Relaxed structures: Fd-3m LaRu2(100) on Fm-3m LiCl(100)

4 cells of LaRu2(100) on 9 of LiCl(100), with [01-1] along [011]; the film is strained by −0.4% and −0.4% in the plane and +1.3% along its normal. The learned potential PET-MAD placed the film on the substrate, for up to three pairs of terminations. DFT then relaxed up to 6 Å on each side of the interface, with the rest of the substrate held and the rest of the film rigid, and the same atoms of each slab alone.

The strained slab of Fd-3m LaRu2(100) alone (28 La and 56 Ru atoms), relaxed in r2SCAN+rVV10:
84
Lattice="10.7818 0 0 0 10.7818 0 0 0 25.92" pbc="T T F"
Ru 1.845 4.542 6.566
Ru 7.235 4.55 6.56
Ru 1.843 9.939 6.563
Ru 7.233 9.935 6.563
La 4.514 2.666 6.899
La 9.902 2.666 6.899
La 4.519 8.057 6.899
La 9.904 8.057 6.899
Ru 0.322 0.035 8.097
Ru 3.342 0.012 8.132
Ru 5.716 0.04 8.095
Ru 8.73 0.018 8.129
Ru 0.325 5.429 8.096
Ru 3.343 5.399 8.136
Ru 5.717 5.435 8.092
Ru 8.732 5.405 8.131
La 1.798 2.672 9.037
La 7.19 2.679 9.037
La 1.803 8.066 9.036
La 7.194 8.069 9.038
Ru 4.5 1.487 10.029
Ru 9.889 1.487 10.029
Ru 4.476 3.99 10.002
Ru 9.869 3.991 10.002
Ru 4.499 6.878 10.029
Ru 9.892 6.878 10.029
Ru 4.481 9.381 10.001
Ru 9.876 9.382 10.002
La 1.783 0.016 11.056
La 7.174 0.018 11.055
La 1.78 5.408 11.056
La 7.171 5.409 11.055
Ru 3.194 2.703 11.986
Ru 8.585 2.703 11.986
Ru 0.426 2.765 12.027
Ru 5.817 2.765 12.027
Ru 3.194 8.094 11.986
Ru 8.585 8.094 11.986
Ru 0.426 8.155 12.027
Ru 5.817 8.155 12.027
La 4.465 0.038 13.005
La 9.856 0.038 13.005
La 4.465 5.428 13.005
La 9.856 5.428 13.005
Ru 1.802 1.405 13.932
Ru 7.193 1.405 13.932
Ru 1.752 4.041 13.939
Ru 7.143 4.041 13.939
Ru 1.802 6.796 13.932
Ru 7.193 6.796 13.932
Ru 1.752 9.432 13.939
Ru 7.143 9.432 13.939
La 4.462 2.732 14.932
La 9.853 2.732 14.932
La 4.462 8.123 14.932
La 9.853 8.123 14.932
Ru 0.649 0.026 15.855
Ru 3.135 0.043 15.945
Ru 6.04 0.026 15.855
Ru 8.526 0.043 15.945
Ru 0.649 5.417 15.855
Ru 3.135 5.433 15.945
Ru 6.04 5.417 15.855
Ru 8.526 5.433 15.945
La 1.777 2.726 16.954
La 7.168 2.726 16.954
La 1.777 8.117 16.954
La 7.168 8.117 16.954
Ru 4.558 1.236 17.782
Ru 9.949 1.236 17.782
Ru 4.563 4.216 17.775
Ru 9.954 4.216 17.775
Ru 4.558 6.627 17.782
Ru 9.949 6.627 17.782
Ru 4.563 9.607 17.775
Ru 9.954 9.607 17.775
La 1.881 0.031 19.053
La 7.272 0.031 19.053
La 1.881 5.422 19.053
La 7.272 5.422 19.053
Ru 3.519 2.725 19.293
Ru 8.91 2.725 19.293
Ru 3.519 8.116 19.293
Ru 8.91 8.116 19.293
